Relaxed structures from a DFT study of these cases:
- the reaction CHO2* → H* + CO2 at a full inhibitor layer of HCOOH (bound by HCOOH → CHO2* + ½ H2; 7.2 per nm²) on bare Mo(110)
- the reaction CHO2* → CHO* + O* at a full inhibitor layer of HCOOH (bound by HCOOH → CHO2* + ½ H2; 7.2 per nm²) on bare Mo(110)

They can include metastable forms and reference structures, such as a clean host or a free molecule. Learned potentials proposed many of the starting structures, and made any amorphous part.

A slab (C10H11Mo88O20), relaxed in r2SCAN+rVV10 with the first 44 atoms held:
129
Lattice="12.9631 0 0 -6.1003 11.8623 0 0 0 25" pbc="T T F"
Mo 6.482 0 6
Mo 9.15 0.539 6
Mo 11.819 1.078 6
Mo 1.525 1.618 6
Mo 4.194 2.157 6
Mo 6.863 2.696 6
Mo 9.532 3.235 6
Mo -0.762 3.774 6
Mo 1.906 4.314 6
Mo 4.575 4.853 6
Mo 7.244 5.392 6
Mo -3.05 5.931 6
Mo -0.381 6.47 6
Mo 2.288 7.01 6
Mo 4.957 7.549 6
Mo 7.625 8.088 6
Mo -2.669 8.627 6
Mo 0 9.166 6
Mo 2.669 9.706 6
Mo 5.338 10.245 6
Mo -4.957 10.784 6
Mo -2.288 11.323 6
Mo 0 0 8.223
Mo 2.669 0.539 8.223
Mo 5.338 1.078 8.223
Mo 8.007 1.618 8.223
Mo 10.676 2.157 8.223
Mo 0.381 2.696 8.223
Mo 3.05 3.235 8.223
Mo 5.719 3.774 8.223
Mo 8.388 4.314 8.223
Mo -1.906 4.853 8.223
Mo 0.763 5.392 8.223
Mo 3.431 5.931 8.223
Mo 6.1 6.47 8.223
Mo 8.769 7.01 8.223
Mo -1.525 7.549 8.223
Mo 1.144 8.088 8.223
Mo 3.813 8.627 8.223
Mo 6.482 9.166 8.223
Mo -3.813 9.706 8.223
Mo -1.144 10.245 8.223
Mo 1.525 10.784 8.223
Mo 4.194 11.323 8.223
Mo 9.144 0.546 10.445
Mo 11.832 1.09 10.436
Mo 4.204 2.146 10.449
Mo 6.856 2.695 10.448
Mo 9.539 3.234 10.449
Mo 1.909 4.304 10.449
Mo 4.573 4.855 10.445
Mo 7.246 5.389 10.448
Mo 9.904 5.935 10.447
Mo -0.378 6.47 10.45
Mo 2.268 6.995 10.435
Mo 2.662 9.684 10.438
Mo 5.335 10.273 10.44
Mo -2.287 11.32 10.432
Mo 1.533 1.619 10.466
Mo -0.765 3.78 10.457
Mo 4.949 7.55 10.458
Mo 7.617 8.102 10.459
Mo -2.668 8.625 10.456
Mo -0.01 9.17 10.453
Mo -4.959 10.788 10.491
Mo 0.39 11.848 10.451
Mo 3.812 8.619 12.52
Mo 4.19 11.327 12.535
Mo 2.688 0.535 12.65
Mo 5.296 1.058 12.631
Mo 8.052 1.607 12.615
Mo 0.401 2.709 12.633
Mo 3.038 3.266 12.626
Mo 5.733 3.746 12.635
Mo 8.368 4.294 12.625
Mo -1.87 4.861 12.635
Mo 0.755 5.435 12.644
Mo 3.441 5.923 12.625
Mo 6.082 6.455 12.623
Mo 8.772 6.978 12.627
Mo -1.562 7.546 12.637
Mo 1.185 8.099 12.622
Mo -3.816 9.705 12.638
Mo -1.124 10.25 12.649
Mo 0.002 0.028 12.673
Mo 10.688 2.162 12.655
Mo 6.478 9.115 12.691
Mo 1.538 10.763 12.655
H 5.619 10.655 13.534
O 2.499 0.47 14.733
O 5.305 1.274 14.722
O 8.076 1.407 14.721
O 10.807 2.419 14.728
O 0.637 2.945 14.717
O 2.835 3.315 14.727
O 5.618 3.484 14.717
O 8.357 4.492 14.721
O -1.847 4.632 14.726
O 0.891 5.732 14.722
O 3.681 6.136 14.726
O 5.901 6.303 14.719
O 8.676 6.7 14.71
O -1.533 7.789 14.724
O 1.264 7.933 14.728
O -4.028 9.493 14.728
O -1.201 10 14.724
O 1.818 11.042 14.726
O 0.295 0.128 14.78
O 6.761 8.995 14.786
C 1.408 0.293 15.336
C 8.011 0.296 15.304
C 5.439 2.383 15.299
C 1.723 3.202 15.301
C 10.987 3.521 15.306
C 8.491 5.602 15.296
C 4.798 6.196 15.305
C 1.108 6.825 15.305
C -1.387 8.9 15.303
C 7.874 9.179 15.333
H 1.434 0.283 16.433
H 8.046 0.292 16.4
H 5.399 2.391 16.394
H 1.697 3.326 16.39
H 11.029 3.514 16.401
H 8.451 5.615 16.391
H 4.803 6.165 16.402
H 1.164 6.811 16.4
H -1.415 8.905 16.399
H 7.928 9.074 16.424
